Relaxed structures: Rb2CdCl2Br2

Films of Rb2CdCl2Br2 were cut with (001) or (100) faces. Each has the bulk's composition, and bare surfaces. Indices refer to the conventional cell of the ordered crystal (I4/mmm). The in-plane lattice was held at the bulk's, and all atoms relaxed.

Rb2CdCl2Br2 (I4/mmm), relaxed in r2SCAN+D4 (our DFT code):
{"group": "I4/mmm", "cell": {"a": 5.224, "c": 16.895}, "sites": [["Br", "4e", 0, 0, 0.1623], ["Cd", "2a", 0, 0, 0], ["Cl", "4c", 0, 0.5, 0], ["Rb", "4e", 0, 0, 0.3647]]}

Rb2CdCl2Br2 (I4/mmm), relaxed in LDA (CP2K):
{"group": "I4/mmm", "cell": {"a": 5.15, "c": 16.434}, "sites": [["Br", "4e", 0, 0, 0.1641], ["Cd", "2a", 0, 0, 0], ["Cl", "4c", 0, 0.5, 0], ["Rb", "4e", 0, 0, 0.3665]]}

The (001) surface of Rb2CdCl2Br2 (I4/mmm), 8.4 Å film, relaxed in HSE06 (our DFT code):
7
Lattice="5.2951 0 0 0 5.2951 0 0 0 18.4128" pbc="T T F"
Br 2.648 2.648 6.484
Rb 0 0 6.952
Cl 2.648 0 9.206
Cl 0 2.648 9.206
Cd 2.648 2.648 9.206
Rb 0 0 11.461
Br 2.648 2.648 11.929

The (001) surface of Rb2CdCl2Br2 (I4/mmm), 8.4 Å film, relaxed in PBEsol (our DFT code):
7
Lattice="5.2131 0 0 0 5.2131 0 0 0 18.4128" pbc="T T F"
Br 2.607 2.607 6.509
Rb 0 0 7.004
Cl 2.607 0 9.206
Cl 0 2.607 9.206
Cd 2.607 2.607 9.206
Rb 0 0 11.409
Br 2.607 2.607 11.904

The (001) surface of Rb2CdCl2Br2 (I4/mmm), 8.4 Å film, relaxed in r2SCAN (our DFT code):
7
Lattice="5.2496 0 0 0 5.2496 0 0 0 18.4128" pbc="T T F"
Br 2.625 2.625 6.474
Rb 0 0 6.955
Cl 2.625 0 9.206
Cl 0 2.625 9.206
Cd 2.625 2.625 9.206
Rb 0 0 11.458
Br 2.625 2.625 11.939

The (001) surface of Rb2CdCl2Br2 (I4/mmm), 8.4 Å film, relaxed in r2SCAN+D4 (our DFT code):
7
Lattice="5.2231 0 0 0 5.2231 0 0 0 18.4128" pbc="T T F"
Br 2.612 2.612 6.47
Rb 0 0 6.945
Cl 2.612 0 9.206
Cl 0 2.612 9.206
Cd 2.612 2.612 9.206
Rb 0 0 11.468
Br 2.612 2.612 11.943

The (001) surface of Rb2CdCl2Br2 (I4/mmm), 8.4 Å film, relaxed in LDA (CP2K):
7
Lattice="5.1492 0 0 0 5.1492 0 0 0 18.4128" pbc="T T F"
Br 2.575 2.575 6.517
Rb 0 0 7.039
Cl 2.575 0 9.206
Cl 0 2.575 9.206
Cd 2.575 2.575 9.206
Rb 0 0 11.374
Br 2.575 2.575 11.895

The (100) surface of Rb2CdCl2Br2 (I4/mmm), 10.4 Å film, relaxed in HSE06 (our DFT code):
28
Lattice="17.0397 0 0 0 5.2951 0 0 0 20.8197" pbc="T T F"
Cl 0 0 6.285
Cl 8.52 0 6.492
Br 5.871 2.648 6.5
Br 11.168 2.648 6.5
Cd 8.52 2.648 6.639
Rb 2.409 2.648 6.755
Rb 14.63 2.648 6.755
Cd 0 0 8.867
Br 2.775 0 8.993
Rb 6.264 0 8.98
Rb 10.775 0 8.98
Br 14.264 0 8.993
Cl 0 2.648 9.038
Cl 8.52 2.648 9.286
Cl 0 0 11.533
Cl 8.52 0 11.781
Rb 2.255 2.648 11.84
Br 5.745 2.648 11.826
Br 11.295 2.648 11.826
Rb 14.784 2.648 11.84
Cd 8.52 2.648 11.952
Rb 6.111 0 14.065
Rb 10.929 0 14.065
Cd 0 0 14.181
Br 2.649 0 14.319
Br 14.391 0 14.319
Cl 0 2.648 14.328
Cl 8.52 2.648 14.535

The (100) surface of Rb2CdCl2Br2 (I4/mmm), 10.4 Å film, relaxed in PBEsol (our DFT code):
28
Lattice="16.7307 0 0 0 5.2131 0 0 0 20.8197" pbc="T T F"
Cl 0 0 6.346
Cl 8.365 0 6.474
Br 5.732 2.607 6.575
Br 10.998 2.607 6.575
Cd 8.365 2.607 6.665
Rb 2.345 2.607 6.85
Rb 14.386 2.607 6.85
Cd 0 0 8.907
Br 2.742 0 9.048
Rb 6.169 0 8.979
Rb 10.561 0 8.979
Br 13.989 0 9.048
Cl 0 2.607 9.116
Cl 8.365 2.607 9.278
Cl 0 0 11.542
Cl 8.365 0 11.704
Rb 2.196 2.607 11.84
Br 5.623 2.607 11.771
Br 11.107 2.607 11.771
Rb 14.535 2.607 11.84
Cd 8.365 2.607 11.913
Rb 6.021 0 13.97
Rb 10.71 0 13.97
Cd 0 0 14.154
Br 2.633 0 14.245
Br 14.098 0 14.245
Cl 0 2.607 14.345
Cl 8.365 2.607 14.474

The (100) surface of Rb2CdCl2Br2 (I4/mmm), 10.4 Å film, relaxed in r2SCAN (our DFT code):
28
Lattice="16.964 0 0 0 5.2496 0 0 0 20.8197" pbc="T T F"
Cl 0 0 6.313
Cl 8.482 0 6.469
Br 5.818 2.625 6.558
Cd 8.482 2.625 6.646
Br 11.146 2.625 6.558
Rb 2.388 2.625 6.782
Rb 14.576 2.625 6.782
Cd 0 0 8.896
Br 2.777 0 9.038
Rb 6.244 0 9.01
Rb 10.72 0 9.01
Br 14.187 0 9.038
Cl 0 2.625 9.071
Cl 8.482 2.625 9.276
Cl 0 0 11.543
Cl 8.482 0 11.749
Rb 2.238 2.625 11.809
Br 5.705 2.625 11.782
Br 11.259 2.625 11.782
Rb 14.726 2.625 11.809
Cd 8.482 2.625 11.924
Rb 6.094 0 14.038
Rb 10.87 0 14.038
Cd 0 0 14.173
Br 2.664 0 14.262
Br 14.3 0 14.262
Cl 0 2.625 14.35
Cl 8.482 2.625 14.506

The (100) surface of Rb2CdCl2Br2 (I4/mmm), 10.4 Å film, relaxed in r2SCAN+D4 (our DFT code):
28
Lattice="16.9069 0 0 0 5.2231 0 0 0 20.8197" pbc="T T F"
Cl 0 0 6.314
Cl 8.453 0 6.47
Br 5.787 2.612 6.589
Br 11.12 2.612 6.589
Cd 8.453 2.612 6.659
Rb 2.38 2.612 6.781
Rb 14.527 2.612 6.781
Cd 0 0 8.896
Br 2.775 0 9.046
Rb 6.219 0 9.027
Rb 10.688 0 9.027
Br 14.132 0 9.046
Cl 0 2.612 9.074
Cl 8.453 2.612 9.282
Cl 0 0 11.537
Cl 8.453 0 11.745
Rb 2.234 2.612 11.792
Br 5.678 2.612 11.773
Br 11.228 2.612 11.773
Rb 14.672 2.612 11.792
Cd 8.453 2.612 11.924
Rb 6.074 0 14.038
Rb 10.833 0 14.038
Cd 0 0 14.16
Br 2.667 0 14.231
Br 14.24 0 14.231
Cl 0 2.612 14.35
Cl 8.453 2.612 14.506

The (100) surface of Rb2CdCl2Br2 (I4/mmm), 10.4 Å film, relaxed in LDA (CP2K):
28
Lattice="16.436 0 0 0 5.1492 0 0 0 20.8197" pbc="T T F"
Cl 0 0 6.366
Cl 8.218 0 6.52
Br 5.581 2.575 6.707
Cd 8.218 2.575 6.686
Br 10.855 2.575 6.707
Rb 2.28 2.575 6.885
Rb 14.156 2.575 6.885
Cd 0 0 8.912
Br 2.729 0 9.073
Rb 6.077 0 9.054
Rb 10.359 0 9.054
Br 13.707 0 9.073
Cl 0 2.575 9.151
Cl 8.218 2.575 9.294
Cl 0 0 11.525
Cl 8.218 0 11.668
Br 5.489 2.575 11.747
Br 10.947 2.575 11.747
Rb 2.141 2.575 11.766
Rb 14.295 2.575 11.766
Cd 8.218 2.575 11.908
Rb 5.938 0 13.934
Rb 10.498 0 13.934
Cd 0 0 14.134
Br 2.637 0 14.112
Br 13.799 0 14.112
Cl 0 2.575 14.3
Cl 8.218 2.575 14.453
